Relaxed crystal structures

Ce2CdN2Se2 (P42/nmc), relaxed in r2SCAN+rVV10:
{"group": "P4_2/nmc", "origin": 2, "cell": {"a": 3.939, "c": 18.555}, "sites": [["Ce", "4d", 0.25, 0.25, 0.0612], ["Cd", "2a", 0.75, 0.25, 0.75], ["N", "4c", 0.75, 0.25, 0.5009], ["Se", "4d", 0.25, 0.25, 0.3456]]}

TlAgCdSe2 (Pnma), relaxed in r2SCAN+rVV10:
{"group": "Pnma", "cell": {"a": 10.053, "b": 4.471, "c": 11.333}, "sites": [["Tl", "4c", 0.2632, 0.25, 0.3172], ["Cd", "4c", 0.0603, 0.25, 0.6181], ["Ag", "4c", 0.0696, 0.25, 0.044], ["Se", "4c", 0.4472, 0.25, 0.6758], ["Se", "4c", 0.338, 0.25, 0.0282]]}

Tl2Hg2CdSe4 (C2/m), relaxed in r2SCAN+rVV10:
{"group": "C2/m", "cell": {"a": 15.123, "b": 8.773, "c": 7.824, "beta": 89.33}, "sites": [["Tl", "2a", 0, 0, 0], ["Tl", "2b", 0, 0.5, 0], ["Tl", "4e", 0.25, 0.25, 0], ["Cd", "4i", 0.1681, 0, 0.6284], ["Hg", "8j", 0.4209, 0.2513, 0.6515], ["Se", "4i", 0.1762, 0, 0.2798], ["Se", "8j", 0.4083, 0.2384, 0.2816], ["Se", "4i", 0.6675, 0, 0.2518]]}

TlAgCdSe2 (P-3m1), relaxed in r2SCAN+rVV10:
{"group": "P-3m1", "cell": {"a": 4.443, "c": 15.653}, "sites": [["Tl", "1a", 0, 0, 0], ["Tl", "1b", 0, 0, 0.5], ["Se", "2d", "1/3", "2/3", 0.1352], ["Cd", "2d", "1/3", "2/3", 0.3043], ["Se", "2d", "1/3", "2/3", 0.6343], ["Ag", "2d", "1/3", "2/3", 0.8456]]}

TlAgCdSe2 (P21/c), relaxed in r2SCAN+rVV10:
{"group": "P2_1/c", "cell": {"a": 7.837, "b": 8.862, "c": 7.611, "beta": 89.62}, "sites": [["Tl", "4e", 0.0118, 0.8716, 0.7462], ["Cd", "4e", 0.622, 0.8663, 0.0906], ["Ag", "4e", 0.6314, 0.3834, 0.0776], ["Se", "4e", 0.2761, 0.8808, 0.0784], ["Se", "4e", 0.2567, 0.3703, 0.084]]}

TlAgCdSe2 (Pmc21), relaxed in r2SCAN+rVV10:
{"group": "Pmc2_1", "cell": {"a": 4.349, "b": 11.254, "c": 10.594}, "sites": [["Tl", "2a", 0, 0.0601, 0.2639], ["Tl", "2b", 0.5, 0.4452, 0.755], ["Cd", "2a", 0, 0.3575, 0.0547], ["Ag", "2b", 0.5, 0.1204, 0.919], ["Cd", "2a", 0, 0.7836, 0.087], ["Ag", "2b", 0.5, 0.7086, 0.901], ["Se", "2a", 0, 0.4261, 0.462], ["Se", "2b", 0.5, 0.0838, 0.5343], ["Se", "2a", 0, 0.7723, 0.3346], ["Se", "2b", 0.5, 0.7342, 0.6541]]}

TlAgCdSe2 (Pnma), relaxed in r2SCAN+rVV10:
{"group": "Pnma", "cell": {"a": 10.473, "b": 4.306, "c": 11.785}, "sites": [["Tl", "4c", 0.2065, 0.25, 0.3455], ["Ag", "4c", 0.0524, 0.25, 0.6355], ["Cd", "4c", 0.1123, 0.25, 0.0695], ["Se", "4c", 0.5067, 0.25, 0.6489], ["Se", "4c", 0.355, 0.25, 0.0345]]}

TlAgCdSe2 (P21/m), relaxed in r2SCAN+rVV10:
{"group": "P2_1/m", "cell": {"a": 7.601, "b": 4.402, "c": 7.904, "beta": 89.31}, "sites": [["Tl", "2e", 0.7458, 0.75, -0.0023], ["Cd", "2e", 0.1009, 0.75, 0.6353], ["Ag", "2e", 0.5605, 0.25, 0.6097], ["Se", "2e", 0.0873, 0.75, 0.2876], ["Se", "2e", 0.5779, 0.25, 0.2477]]}
